Relaxed point defects in Li2CdSnS4 (Pmn21)

Each is one defect in a periodic cell, named by the atoms that it adds and removes. Nearby atoms may have rearranged, and its site needn't be the most stable one. Unless it was free, the lattice is the bulk crystal's, which may come from another functional.

S in place of one Li atom (Cd6Li11S25Sn6, charge -1), loosely relaxed in r2SCAN:
48
Lattice="0 6.9859 -6.5371 8.0007 0 -6.5371 -8.0007 -6.9859 -6.5371" pbc="T T T"
S 0.032 -1.05 -17.057
Sn -0.28 1.137 -16.14
S 0.111 -5.608 -13.986
S -2.015 -2.498 -13.97
S 4.025 1.078 -13.966
S 2.074 -2.358 -13.928
S 5.987 4.724 -13.881
S -3.971 0.928 -13.829
S -0.223 1.223 -13.746
Li 1.966 2.278 -13.332
Li -1.94 -4.751 -13.074
Sn -3.947 -1.34 -13.129
Cd 0.015 -1.215 -13.063
Li -2.204 2.341 -12.969
S 1.974 2.367 -10.768
S -3.907 -1.572 -10.731
S 4.022 -1.227 -10.716
S 6.051 2.372 -10.74
S 4.002 5.683 -10.663
S -2.111 -4.716 -10.623
S -1.864 2.443 -10.575
S -0.036 -1.05 -10.499
Cd -3.818 0.863 -10.006
S 1.581 -4.358 -9.903
Li 1.973 4.653 -9.868
Li 6.053 4.655 -9.875
Cd -4.208 -5.906 -9.781
Li -1.907 -2.442 -9.786
Li -6.004 -2.308 -9.796
Li 1.987 -2.023 -9.781
Cd 4.018 1.153 -9.848
Sn 0.059 1.253 -9.842
S -2.066 -2.374 -7.357
S 2.089 -2.268 -7.351
S 0.037 1.321 -7.435
S 2.052 4.585 -7.415
S 4.024 1.132 -7.286
Li -2.022 2.347 -6.671
Sn -4.031 -1.18 -6.601
Cd -0.026 -1.065 -6.557
Li 2.026 2.318 -6.573
Cd 0.098 6.029 -6.555
Sn 4.029 -1.143 -6.519
S -5.447 -5.088 -5.082
S 1.842 2.388 -4.167
S -0.011 -1.078 -4.006
Li -1.995 -2.25 -3.252
Sn -0.056 1.21 -3.268

S in place of one Li atom (Cd6Li11S25Sn6, charge +2, atomic moments summing to 0.7 μB), loosely relaxed in r2SCAN:
48
Lattice="0 6.9859 -6.5371 8.0007 0 -6.5371 -8.0007 -6.9859 -6.5371" pbc="T T T"
S 0.004 -1.083 -16.941
Sn -0.027 1.205 -16.225
S -4.211 0.92 -13.975
S -2.051 -2.305 -13.858
S 2.007 -2.144 -13.861
S 5.961 4.577 -13.92
S -0.163 1.372 -13.846
S 3.96 1.186 -13.694
Li -1.879 -4.623 -13.045
Li 1.926 2.343 -13.027
Li -2.133 2.442 -13.003
Sn -4.053 -1.422 -12.94
Cd -0.035 -0.986 -12.925
S 4.024 5.651 -10.669
S -1.874 -4.559 -10.629
S -4.03 -1.255 -10.583
S 4.028 -1.273 -10.595
S -1.955 2.38 -10.601
S 1.919 2.363 -10.585
S 6.085 2.376 -10.531
S 1.928 -4.583 -10.436
S -0.04 -1.065 -10.411
Cd -3.958 -5.873 -10.234
Li 1.982 -2.202 -9.806
Cd 3.965 1.103 -9.752
Li 2.01 4.656 -9.825
Li 6.025 4.695 -9.751
Li -6.016 -2.258 -9.707
Li -2.008 -2.271 -9.743
Cd -3.962 1.152 -9.683
Sn -0.022 1.233 -9.738
S -7.728 -5.947 -7.451
S 2.086 -2.37 -7.389
S 2.057 4.506 -7.366
S -2.152 -2.322 -7.34
S -0.007 1.298 -7.331
S 4.154 1.063 -7.187
S -5.944 -5.115 -6.819
Cd -0.012 -1.143 -6.634
Li 2.08 2.201 -6.6
Sn 4.025 -1.257 -6.545
Li -2.024 2.311 -6.482
Sn -4.014 -1.098 -6.447
Cd -0.001 5.541 -6.333
S 1.956 2.463 -4.128
S 0.045 -1.129 -4.045
Sn 0.064 1.162 -3.505
Li -1.956 -2.301 -3.285

S in place of one Cd atom (Cd5Li12S25Sn6, charge +4), loosely relaxed in r2SCAN:
48
Lattice="0 6.9859 -6.5371 8.0007 0 -6.5371 -8.0007 -6.9859 -6.5371" pbc="T T T"
S 0.077 -1.284 -17.19
Sn 0.023 0.969 -16.572
S 5.89 4.545 -13.952
S 0.01 -5.807 -13.891
S 0.004 0.892 -13.821
S -4.005 1.17 -13.823
S 3.947 1.232 -13.757
S -1.621 -2.061 -13.709
S 1.63 -2.05 -13.69
S -0.005 -1.003 -13.059
Li -2.119 2.415 -13.078
Li 2.051 2.451 -12.985
Li -1.962 -4.917 -12.934
Sn -4.104 -0.997 -12.915
S 0.023 -0.938 -10.989
S -1.988 2.462 -10.707
S 4.05 5.597 -10.67
S 1.944 -4.735 -10.558
S -3.917 -1.288 -10.58
S 3.919 -1.243 -10.579
S 6.048 2.317 -10.582
S 2 2.469 -10.616
S -1.906 -4.723 -10.467
Li 6.092 4.609 -9.984
Cd -4.087 -6.009 -9.885
Li -5.974 -2.371 -9.901
Li -1.955 -2.395 -9.836
Li 2.003 -2.436 -9.834
Sn -0.002 1.537 -9.834
Li 2.016 4.77 -9.804
Cd -3.9 1.107 -9.737
Cd 4.001 1.16 -9.644
S -0.049 1.224 -7.49
S -2.228 -2.278 -7.397
S 2.004 -2.349 -7.435
S 2.304 4.555 -7.366
S 3.985 1.079 -7.133
Cd 0.02 5.714 -6.735
Li -6.07 -4.8 -6.468
Sn 3.991 -1.245 -6.537
Cd -0.003 -1.134 -6.485
Li 1.981 2.242 -6.475
Li -1.989 2.336 -6.478
Sn -3.896 -0.937 -6.355
S -0.01 -1.117 -3.966
S 1.914 2.346 -4.037
Li -2.02 -2.238 -3.27
Sn -0.018 1.168 -3.227

S in place of one Cd atom (Cd5Li12S25Sn6, charge +2), loosely relaxed in r2SCAN:
48
Lattice="0 6.9859 -6.5371 8.0007 0 -6.5371 -8.0007 -6.9859 -6.5371" pbc="T T T"
S 0.028 -1.284 -17.072
Sn -0.013 0.968 -16.435
S -0.003 -5.689 -13.871
S 5.911 4.606 -13.915
S -2.093 -2.235 -13.806
S -0.042 0.909 -13.765
S -4.036 1.155 -13.767
S 4.049 1.119 -13.747
Li -2.122 2.407 -13.072
Li 2.126 2.371 -13.054
Li -2.014 -4.704 -12.998
Sn -4.105 -1.095 -12.988
S -0.07 -1.034 -13.045
S -0.041 -0.932 -10.939
S 3.984 -1.286 -10.659
S 1.985 2.433 -10.657
S -1.997 2.451 -10.67
S 4.01 5.662 -10.672
S -3.968 -1.293 -10.61
S 6.063 2.367 -10.594
S -1.922 -4.735 -10.491
S 1.894 -4.728 -10.482
Li 2.012 -2.368 -9.876
Sn -0.007 1.456 -9.855
Cd -4.104 -5.95 -9.796
Li -5.941 -2.37 -9.756
Li -1.987 -2.391 -9.849
Cd 4.029 1.093 -9.766
Li 5.994 4.64 -9.791
Li 1.997 4.736 -9.795
Cd -3.944 1.075 -9.729
S 0.001 1.266 -7.49
S -1.964 -2.312 -7.417
S 2.059 -2.348 -7.431
S 2.087 4.63 -7.359
S -5.807 -2.363 -7.329
S 3.996 1.11 -7.222
Cd -0.034 5.852 -6.602
Li -6.018 -4.651 -6.457
Sn -3.894 -1.168 -6.513
Sn 3.998 -1.193 -6.538
Cd 0.07 -1.089 -6.475
Li -1.975 2.336 -6.505
Li 2.004 2.313 -6.54
S 1.911 2.364 -4.09
S 0 -1.072 -3.949
Li -2.002 -2.234 -3.252
Sn -0.008 1.216 -3.209

S in place of one Cd atom (Cd5Li12S25Sn6, charge +3, atomic moments summing to 0.6 μB), loosely relaxed in r2SCAN:
48
Lattice="0 6.9859 -6.5371 8.0007 0 -6.5371 -8.0007 -6.9859 -6.5371" pbc="T T T"
S 0.071 -1.258 -17.088
Sn -0.039 0.997 -16.456
S 0.024 -5.752 -13.88
S 5.935 4.56 -13.894
S -0.168 0.997 -13.787
S -4.06 1.252 -13.81
S -1.889 -1.981 -13.719
S 3.987 1.106 -13.697
S -0.225 -0.951 -13.074
Li -1.995 -4.901 -12.991
Li -2.143 2.448 -13.034
Li 2.056 2.356 -13.031
Sn -4.142 -0.935 -12.924
S -0.111 -0.921 -10.981
S 4.035 5.643 -10.659
S 3.964 -1.326 -10.641
S -3.945 -1.228 -10.585
S 6.045 2.326 -10.565
S 1.964 2.425 -10.64
S -2.032 2.487 -10.649
S -1.95 -4.726 -10.543
S 1.883 -4.707 -10.456
Li 6.058 4.62 -9.959
Cd -4.118 -5.96 -9.86
Li -1.998 -2.406 -9.853
Sn -0.045 1.483 -9.854
Li -5.923 -2.363 -9.842
Li 1.999 -2.373 -9.841
Cd 3.99 1.064 -9.768
Li 2.019 4.728 -9.806
Cd -3.95 1.139 -9.661
S -0.017 1.253 -7.492
S -5.665 -2.518 -7.42
S 2.068 -2.372 -7.416
S -1.958 -2.32 -7.43
S 2.235 4.627 -7.357
S 3.988 1.065 -7.227
Li 2.01 2.284 -6.55
Cd 0.017 5.783 -6.638
Sn -3.828 -1.157 -6.466
Sn 4.017 -1.232 -6.53
Cd 0.099 -1.092 -6.469
Li -1.995 2.295 -6.479
Li -6.08 -4.685 -6.375
S 1.895 2.362 -4.105
S 0.017 -1.097 -3.949
Li -1.995 -2.219 -3.228
Sn -0.008 1.187 -3.22

S in place of one Cd atom (Cd5Li12S25Sn6, charge +1, atomic moments summing to 0.6 μB), loosely relaxed in r2SCAN:
48
Lattice="0 6.9859 -6.5371 8.0007 0 -6.5371 -8.0007 -6.9859 -6.5371" pbc="T T T"
S 0.03 -1.227 -17.013
Sn 0.005 1.032 -16.35
S -0.011 -5.693 -13.888
S -2.182 -2.423 -13.909
S 5.906 4.614 -13.899
S -4.018 1.076 -13.761
S 4.03 1.074 -13.78
S -0.008 1.158 -13.757
Li -2.107 2.389 -13.085
Li -2.021 -4.711 -13.004
Sn -4.075 -1.211 -13.05
Li 2.135 2.355 -13.041
S -0.294 -0.787 -12.931
S 0.093 -0.887 -10.817
S -3.949 -1.333 -10.652
S 4.027 -1.284 -10.677
S -1.984 2.437 -10.653
S 4.012 5.684 -10.682
S 6.08 2.352 -10.633
S 1.981 2.455 -10.631
S -1.903 -4.701 -10.507
S 1.915 -4.715 -10.519
Li 2.072 -2.37 -9.884
Li -1.931 -2.341 -9.857
Cd -4.062 -5.921 -9.779
Cd -3.953 1.038 -9.773
Cd 4.028 1.098 -9.802
Sn -0.001 1.428 -9.818
Li 5.987 4.627 -9.809
Li 2.009 4.74 -9.775
Li -5.929 -2.374 -9.739
S 2.047 -2.353 -7.431
S -1.972 -2.322 -7.419
S 0.003 1.291 -7.441
S -5.821 -2.449 -7.346
S 1.999 4.623 -7.347
S 3.991 1.1 -7.248
Sn -3.959 -1.23 -6.551
Li -5.996 -4.688 -6.484
Sn 3.98 -1.191 -6.546
Cd 0.039 -1.086 -6.49
Li -2.009 2.315 -6.533
Li 2.011 2.321 -6.539
Cd -0.055 5.88 -6.529
S 1.923 2.35 -4.094
S 0.016 -1.083 -3.958
Li -1.982 -2.25 -3.248
Sn 0.001 1.203 -3.219

Li in place of one S atom (Cd6Li13S23Sn6, charge +1), loosely relaxed in r2SCAN:
48
Lattice="0 6.9859 -6.5371 8.0007 0 -6.5371 -8.0007 -6.9859 -6.5371" pbc="T T T"
S -0.01 -0.955 -16.895
Sn 0.502 1.464 -16.478
S 0.005 1.529 -14.011
S -0.031 -5.711 -13.845
S -1.994 -2.413 -13.788
S -3.871 1.016 -13.791
S 5.965 4.628 -13.832
S 1.926 -2.358 -13.699
S 3.943 1.051 -13.718
Cd -0.084 -0.749 -13.203
Li -2.221 -4.851 -13.11
Li -1.991 2.338 -13.053
Sn -3.987 -1.247 -13.016
Li 1.968 2.313 -13.002
Li -0.145 -3.543 -12.294
S -1.784 -4.612 -10.715
S -4.066 -1.346 -10.603
S 4.006 -1.337 -10.565
S -0.064 -1.076 -10.57
S -1.863 2.368 -10.592
S 1.991 2.359 -10.579
S 6.088 2.37 -10.559
S 4.003 5.615 -10.617
S -5.999 -4.661 -10.346
Cd -3.729 -5.969 -9.856
Li -2.034 -2.398 -9.785
Li -6.135 -2.253 -9.696
Li 1.939 -2.102 -9.704
Cd 4.043 1.086 -9.748
Sn 0.085 1.199 -9.741
Li 1.988 4.662 -9.711
Li 6.079 4.714 -9.736
Cd -3.531 0.837 -9.605
Li -5.85 -4.738 -7.684
S -2.143 -2.36 -7.335
S 2.05 -2.419 -7.335
S -0.031 1.252 -7.339
S 2.061 4.597 -7.271
S 3.833 1.017 -7.204
Sn 3.986 -1.266 -6.481
Cd -0.023 -1.155 -6.501
Li -2.04 2.313 -6.475
Sn -4.054 -1.241 -6.422
Li 1.951 2.317 -6.333
Cd 0.015 5.856 -6.312
S 0.006 -1.127 -3.939
Li -1.955 -2.321 -3.177
Sn -0.023 1.143 -3.2

Li in place of one S atom (Cd6Li13S23Sn6, charge +3), loosely relaxed in r2SCAN:
48
Lattice="0 6.9859 -6.5371 8.0007 0 -6.5371 -8.0007 -6.9859 -6.5371" pbc="T T T"
S -0.021 -0.999 -16.968
Sn 0.038 1.347 -16.348
Cd 0.213 -1.19 -14.121
S 0.074 -5.665 -13.868
S -3.856 1.177 -13.859
S 0.092 1.302 -13.943
S 5.995 4.635 -13.92
S -1.97 -2.389 -13.721
S 4.045 1.194 -13.726
Li -1.995 -4.794 -13.076
Sn -3.948 -1.08 -13.116
Li -1.871 2.401 -13.085
Li 2.044 2.356 -13.048
Li -1.707 -2.302 -11.243
S 2.008 -4.644 -10.733
S -3.779 -1.225 -10.694
S 3.961 -1.181 -10.651
S 4.077 5.569 -10.662
S -1.975 -4.578 -10.599
S -1.925 2.415 -10.618
S 2.003 2.418 -10.58
S 6.136 2.397 -10.551
Li -5.951 -2.186 -10.103
Cd -4.018 -6.064 -9.891
Li 2.045 4.781 -9.751
Li 2.382 -2.583 -9.675
Cd -3.986 1.114 -9.696
Cd 4.114 1.156 -9.68
Li 6.048 4.629 -9.719
Sn 0.036 1.889 -9.479
Li -3.502 -3.181 -9.031
S -5.613 -2.418 -7.547
S 2.106 -2.361 -7.36
S -1.968 -2.253 -7.395
S 2.137 4.677 -7.298
S 4 1.081 -7.165
S 0.042 1.385 -7.223
Li -5.884 -4.677 -6.622
Sn 4.057 -1.223 -6.523
Sn -3.878 -1.085 -6.493
Cd 0.104 -1.111 -6.478
Cd 0.016 5.908 -6.532
Li -2.013 2.41 -6.414
Li 2.118 2.382 -6.417
S 2.018 2.398 -4.01
S 0.055 -1.059 -3.948
Li -2.004 -2.149 -3.282
Sn 0.063 1.227 -3.195

Li in place of one S atom (Cd6Li13S23Sn6, charge -1), loosely relaxed in r2SCAN:
48
Lattice="0 6.9859 -6.5371 8.0007 0 -6.5371 -8.0007 -6.9859 -6.5371" pbc="T T T"
S -0.013 -1.219 -17.085
S 1.916 2.152 -17.051
Sn 0.073 0.899 -15.814
S 0.131 -5.695 -13.93
S -2.061 -2.397 -13.852
S 6.005 4.633 -13.912
S 1.88 -2.3 -13.791
S -3.761 1.138 -13.756
S 3.863 1.21 -13.717
Cd -0.143 -0.777 -13.401
Li -1.699 2.647 -13.157
Sn -3.97 -1.161 -13.065
Li -1.854 -4.727 -12.886
Li 2.084 2.513 -12.813
S -0.229 -0.919 -10.8
S -4.092 -1.273 -10.654
S 6.107 2.271 -10.628
S -1.888 2.454 -10.629
S 4.081 5.685 -10.649
S 3.83 -1.276 -10.474
S 1.999 2.375 -10.467
S -1.694 -4.648 -10.397
Li 0.254 -3.164 -10.046
Cd -3.878 -5.925 -9.833
Li -6.072 -2.358 -9.761
Cd -3.889 1.087 -9.774
Sn 0.007 1.232 -9.766
Li 6.025 4.6 -9.818
Li 2.096 4.743 -9.761
Li -2.2 -2.257 -9.717
Cd 4.092 1.114 -9.55
Li 2.594 -2.903 -8.935
S 0.605 -3.363 -7.642
S 0.056 1.177 -7.37
S 2.104 4.674 -7.352
S -2.396 -2.131 -7.303
S 4.164 1.108 -7.062
Sn 3.799 -1.348 -6.617
Li -5.867 -4.701 -6.48
Cd -0.073 -1.227 -6.547
Li -1.965 2.35 -6.549
Li 2.129 2.305 -6.548
Cd -0.016 5.882 -6.51
Sn -4.274 -1.067 -6.346
S 2.015 2.338 -4.07
S 0.07 -1.114 -3.999
Sn 0.079 1.174 -3.252
Li -1.97 -2.215 -3.228

Li in place of one S atom (Cd6Li13S23Sn6, charge -3), relaxed in r2SCAN:
48
Lattice="0 6.9859 -6.5371 8.0007 0 -6.5371 -8.0007 -6.9859 -6.5371" pbc="T T T"
S -0.02 -0.872 -17.08
Sn 0.136 1.395 -16.074
S 0.087 -5.555 -14.031
S -2.062 -2.426 -13.971
S 5.995 4.782 -13.966
S 0.066 0.797 -13.76
S -3.808 1.161 -13.814
S 3.984 1.291 -13.822
Sn -3.847 -1.157 -13.1
Li 1.795 2.363 -13.138
Li -1.94 -4.606 -12.983
Li -1.706 2.355 -13.013
Cd 0.097 -1.605 -12.352
S 2.065 -4.842 -10.836
S -3.739 -1.246 -10.669
S 3.965 -1.115 -10.673
S 6.149 2.43 -10.7
S 4.096 5.665 -10.652
S -1.792 2.498 -10.608
S 1.937 2.452 -10.648
S -1.871 -4.45 -10.444
Li 1.985 -2.477 -10.282
Li -6.01 -2.037 -10.028
Cd -3.866 -6.01 -9.874
Sn 0.063 0.917 -9.806
Cd -3.791 1.214 -9.849
Li 6.114 4.757 -9.828
Cd 4.002 1.334 -9.714
Li 2.097 4.695 -9.735
Li -0.925 -2.194 -9.613
Li -3.582 -3.125 -8.958
S 0.983 -2.907 -8.209
S -5.632 -2.388 -7.64
S -2.063 -2.151 -7.321
S 0.152 1.413 -7.265
S 2.096 4.804 -7.269
S 4.153 1.181 -7.196
Li -5.856 -4.634 -6.702
Sn 3.743 -1.285 -6.667
Cd 0.291 -1.029 -6.68
Li 2.178 2.413 -6.561
Li -1.892 2.469 -6.641
Sn -4.02 -0.998 -6.541
Cd -0.06 6.053 -6.528
S 0.15 -1.017 -4.069
S 2.1 2.461 -4.063
Sn 0.098 1.279 -3.366
Li -1.93 -2.204 -3.311

Li in place of one S atom (Cd6Li13S23Sn6, charge -2, atomic moments summing to 0.5 μB), loosely relaxed in r2SCAN:
48
Lattice="0 6.9859 -6.5371 8.0007 0 -6.5371 -8.0007 -6.9859 -6.5371" pbc="T T T"
S -0.011 -0.849 -17.02
Sn 0.143 1.441 -16.096
S 0.09 -5.587 -14.013
S 6.021 4.773 -13.962
S -2.019 -2.408 -13.893
S -3.817 1.131 -13.821
S 3.985 1.299 -13.811
S 0.051 0.98 -13.737
Li 1.854 2.478 -13.162
Sn -3.876 -1.171 -13.053
Li -1.934 -4.649 -12.981
Li -1.811 2.397 -12.996
Cd 0.057 -1.376 -12.633
S 2.086 -4.834 -10.84
S 6.198 2.437 -10.709
S 1.969 2.463 -10.676
S 4.112 5.624 -10.66
S -5.88 -4.523 -10.571
S -3.752 -1.269 -10.62
S 4.018 -1.088 -10.642
S -1.777 2.46 -10.603
S -1.869 -4.456 -10.46
Li 2.138 -2.507 -10.206
Li -6.043 -2.05 -9.962
Cd -3.86 -6.055 -9.896
Sn 0.117 0.893 -9.943
Cd -3.778 1.19 -9.824
Li 6.133 4.745 -9.807
Cd 4.042 1.368 -9.706
Li 2.096 4.701 -9.737
Li -1.044 -2.222 -9.591
Li -3.67 -3.2 -8.951
S 0.924 -2.892 -8.29
S -5.776 -2.327 -7.48
S 0.149 1.33 -7.413
S -2.151 -2.196 -7.331
S 2.1 4.773 -7.258
S 4.151 1.177 -7.19
Li -5.858 -4.681 -6.697
Sn 3.773 -1.294 -6.675
Cd 0.253 -1.067 -6.695
Li -1.851 2.454 -6.679
Li 2.152 2.369 -6.576
Sn -4.032 -0.971 -6.499
Cd -0.051 6.031 -6.482
S 0.169 -1.019 -4.098
Li -1.875 -2.218 -3.301
Sn 0.116 1.264 -3.345

Li in place of one Sn atom (Cd6Li13S24Sn5, charge -3), relaxed in r2SCAN:
48
Lattice="0 6.9859 -6.5371 8.0007 0 -6.5371 -8.0007 -6.9859 -6.5371" pbc="T T T"
S 0.024 -1.134 -16.921
Li 0.004 1.206 -16.265
S -0.022 -5.73 -13.927
S -2.071 -2.363 -13.909
S 2.073 -2.352 -13.916
S 5.957 4.662 -13.889
S -4.044 1.075 -13.79
S 4.017 1.091 -13.782
S -0.014 1.383 -13.839
Cd -0.005 -0.938 -13.191
Li 1.952 2.261 -13.074
Li -2.015 -4.634 -12.954
Sn -3.982 -1.198 -13.042
Li -1.988 2.236 -13.042
S -1.9 -4.594 -10.657
S 1.872 -4.554 -10.652
S 4.013 -1.275 -10.653
S -3.967 -1.267 -10.642
S 6.078 2.328 -10.645
S -1.97 2.351 -10.561
S 1.943 2.387 -10.585
S 3.996 5.673 -10.638
S 0.029 -1.119 -10.527
Li -6.053 -2.319 -9.877
Cd -4.234 1.176 -9.87
Sn -0.016 1.164 -9.857
Cd -3.788 -5.819 -9.828
Li -1.974 -2.43 -9.85
Li 2.011 -2.411 -9.84
Cd 4.01 1.105 -9.805
Li 1.98 4.695 -9.777
Li 6.107 4.701 -9.839
S 0.02 1.276 -7.421
S -2.084 -2.383 -7.338
S 2.099 -2.359 -7.347
S 2.062 4.638 -7.345
S 4.003 1.091 -7.25
Cd -0.007 -1.127 -6.577
Li -2.001 2.32 -6.571
Sn -4.017 -1.196 -6.537
Sn 4.017 -1.193 -6.495
Li 2.015 2.327 -6.528
Li -6 -4.649 -6.423
Cd 0.029 5.901 -6.254
S 1.953 2.271 -4.093
S -0.015 -1.118 -4.003
Li -1.993 -2.331 -3.26
Sn 0.016 1.172 -3.231

Li in place of one Sn atom (Cd6Li13S24Sn5, charge -2, atomic moments summing to 0.6 μB), loosely relaxed in r2SCAN:
48
Lattice="0 6.9859 -6.5371 8.0007 0 -6.5371 -8.0007 -6.9859 -6.5371" pbc="T T T"
S 0.1 -1.084 -16.98
Li -0.087 1.21 -16.259
S -0.015 -5.741 -13.927
S -2.042 -2.358 -13.905
S 2.063 -2.36 -13.886
S -0.048 1.376 -13.887
S 5.96 4.645 -13.885
S -4.02 1.073 -13.787
S 3.995 1.094 -13.777
Cd 0.001 -0.938 -13.159
Sn -3.968 -1.205 -13.052
Li 1.945 2.268 -13.082
Li -1.993 -4.651 -12.975
Li -2.003 2.273 -13.035
S 1.887 -4.621 -10.681
S -1.93 -4.55 -10.64
S -3.967 -1.277 -10.648
S 3.982 -1.303 -10.644
S -1.969 2.355 -10.568
S 1.934 2.369 -10.6
S 6.072 2.351 -10.627
S 4.017 5.687 -10.641
S 0.009 -1.113 -10.521
Cd -4.155 1.144 -9.85
Cd -3.833 -5.818 -9.824
Li -1.987 -2.378 -9.816
Li 1.954 -2.412 -9.811
Li -6.018 -2.33 -9.844
Cd 4.003 1.098 -9.801
Sn -0.016 1.167 -9.831
Li 1.994 4.688 -9.792
Li 6.122 4.741 -9.831
S 0.013 1.281 -7.405
S 2.092 4.621 -7.36
S -2.085 -2.369 -7.328
S 2.095 -2.364 -7.341
S 4.011 1.09 -7.244
Cd -0.004 -1.122 -6.56
Li -2.012 2.313 -6.554
Li -5.999 -4.684 -6.492
Sn -4.019 -1.195 -6.525
Sn 4.023 -1.196 -6.499
Li 2.021 2.318 -6.527
Cd 0.044 5.87 -6.34
S 1.945 2.299 -4.086
S -0.011 -1.115 -3.993
Li -1.992 -2.322 -3.256
Sn 0.009 1.175 -3.238

Cd in place of one S atom (Cd7Li12S23Sn6, charge +2), relaxed in r2SCAN:
48
Lattice="0 6.9859 -6.5371 8.0007 0 -6.5371 -8.0007 -6.9859 -6.5371" pbc="T T T"
S -0.064 -0.899 -17.024
Sn 0.042 1.416 -16.349
Cd 0.126 -1.139 -13.977
S 0.07 -5.617 -13.895
S -2.012 -2.396 -13.911
S -3.852 1.166 -13.908
S 0.108 1.349 -13.945
S 6.005 4.639 -13.904
S 4.042 1.213 -13.817
Sn -3.907 -1.118 -13.154
Li -1.966 -4.67 -13.035
Li -1.888 2.342 -13.011
Li 2.08 2.362 -12.974
S 1.988 -4.543 -10.739
S -3.872 -1.198 -10.701
S 4.129 -1.24 -10.68
S 4.004 5.588 -10.691
S 1.88 2.141 -10.592
S -1.831 2.376 -10.628
S 6.127 2.373 -10.621
S -1.906 -4.32 -10.548
Li -6.054 -2.154 -10.06
Cd -4.015 -6.036 -9.957
Cd -1.367 -1.67 -9.967
Sn -0.054 0.887 -9.792
Cd -3.927 1.263 -9.829
Li 1.981 4.496 -9.776
Li 6.025 4.65 -9.846
Li 2.339 -2.437 -9.727
Cd 4.051 1.155 -9.743
Li -3.728 -3.312 -8.896
S -5.669 -2.363 -7.517
S 2.099 -2.352 -7.37
S -1.974 -2.258 -7.399
S 0.035 1.325 -7.38
S 2.139 4.685 -7.3
S 4.063 1.104 -7.18
Li -5.885 -4.673 -6.617
Sn 4.062 -1.206 -6.558
Cd 0.026 5.946 -6.586
Sn -3.895 -1.024 -6.507
Li 2.054 2.327 -6.54
Li -1.939 2.352 -6.525
Cd 0.172 -0.968 -6.416
S 2.015 2.435 -4.054
S 0.11 -1.061 -3.908
Li -1.862 -2.321 -3.274
Sn 0.055 1.236 -3.226

Cd in place of one S atom (Cd7Li12S23Sn6, charge +4), loosely relaxed in r2SCAN:
48
Lattice="0 6.9859 -6.5371 8.0007 0 -6.5371 -8.0007 -6.9859 -6.5371" pbc="T T T"
Sn -0.002 1.003 -17.645
S -0.061 -1.277 -17.273
S 5.766 4.417 -13.982
S 2.121 -2.34 -13.918
S -2.068 -2.312 -13.844
S -3.959 1.094 -13.792
S 4.003 1.116 -13.759
S -0.039 -5.85 -13.65
Li -2.185 -4.621 -13.148
Sn -4.039 -1.168 -13.023
Li -2.254 2.45 -12.9
Cd 0.04 -1.623 -12.821
Li 2.244 2.414 -12.847
S 4.209 -1.253 -10.687
S 4.013 5.614 -10.674
S -4.21 -1.158 -10.639
S -1.874 2.322 -10.588
S 1.843 -4.56 -10.472
S 1.931 2.29 -10.532
S -1.865 -4.609 -10.423
S 0.006 -1.104 -10.375
S 6.104 2.403 -10.428
Cd -4.044 -6.023 -9.784
Li -6.097 -2.282 -9.8
Li -2.248 -1.996 -9.833
Li 2.243 -1.972 -9.773
Li 2.067 4.597 -9.78
Cd 4.039 1.106 -9.727
Cd -3.946 1.168 -9.741
Li 5.996 4.717 -9.729
Sn 0.015 1.247 -9.593
Cd -0.002 -3.358 -8.966
S 2.203 4.482 -7.395
S 1.931 -2.399 -7.306
S -1.964 -2.335 -7.337
S 3.915 1.015 -7.194
S -0.024 1.34 -7.214
Cd -0.032 5.426 -6.815
Li -5.889 -4.635 -6.66
Sn 4.016 -1.25 -6.516
Sn -3.975 -1.148 -6.516
Li 2.026 2.282 -6.38
Cd 0.015 -0.995 -6.273
Li -2.055 2.272 -6.348
S 1.958 2.377 -3.916
S 0.073 -1.102 -3.748
Li -1.915 -2.379 -3.275
Sn 0.025 1.206 -3.189

Cd in place of one S atom (Cd7Li12S23Sn6, charge -2), loosely relaxed in r2SCAN:
48
Lattice="0 6.9859 -6.5371 8.0007 0 -6.5371 -8.0007 -6.9859 -6.5371" pbc="T T T"
S -0.058 -1.177 -16.954
Sn 0.043 1.28 -16.282
S -0.039 -5.713 -13.857
S -2.166 -2.456 -13.94
S 3.969 1.156 -13.895
S 5.889 4.658 -13.879
S -0.087 1.109 -13.757
S -3.95 1.05 -13.736
Sn -3.978 -1.225 -12.983
Cd -0.001 -1.247 -13.042
Li 1.91 2.254 -13.013
Li -2.069 -4.681 -12.943
Li -1.935 2.341 -12.906
Cd 2.181 -4.035 -10.995
S 0.241 -2.442 -10.904
S 4.004 -1.168 -10.699
S 3.886 5.499 -10.66
S -2.196 -4.82 -10.581
S -3.849 -1.222 -10.603
S 6.054 2.385 -10.608
S 1.959 2.457 -10.592
S -1.668 2.448 -10.52
Cd -3.915 1.368 -10.046
Li -1.924 -2.564 -9.871
Li -5.958 -2.184 -9.883
Cd 3.954 1.243 -9.79
Li 5.982 4.669 -9.802
Cd -4.005 -6.168 -9.729
Li 1.809 -1.359 -9.654
Sn 0.114 0.965 -9.679
Li 1.886 4.603 -9.663
Li -5.905 -4.685 -7.715
S -5.786 -2.328 -7.466
S 1.993 -2.313 -7.43
S -1.972 -2.296 -7.347
S 3.95 1.071 -7.206
S 0.026 1.495 -7.153
S 2.042 4.632 -7.217
Sn -3.921 -1.097 -6.594
Sn 3.93 -1.225 -6.515
Cd 0.012 -0.911 -6.492
Li -2.073 2.335 -6.537
Cd -0.056 5.863 -6.364
Li 2.04 2.346 -6.308
S -0.042 -1.113 -3.92
S 1.931 2.296 -3.811
Li -2.049 -2.324 -3.255
Sn -0.102 1.154 -3.199
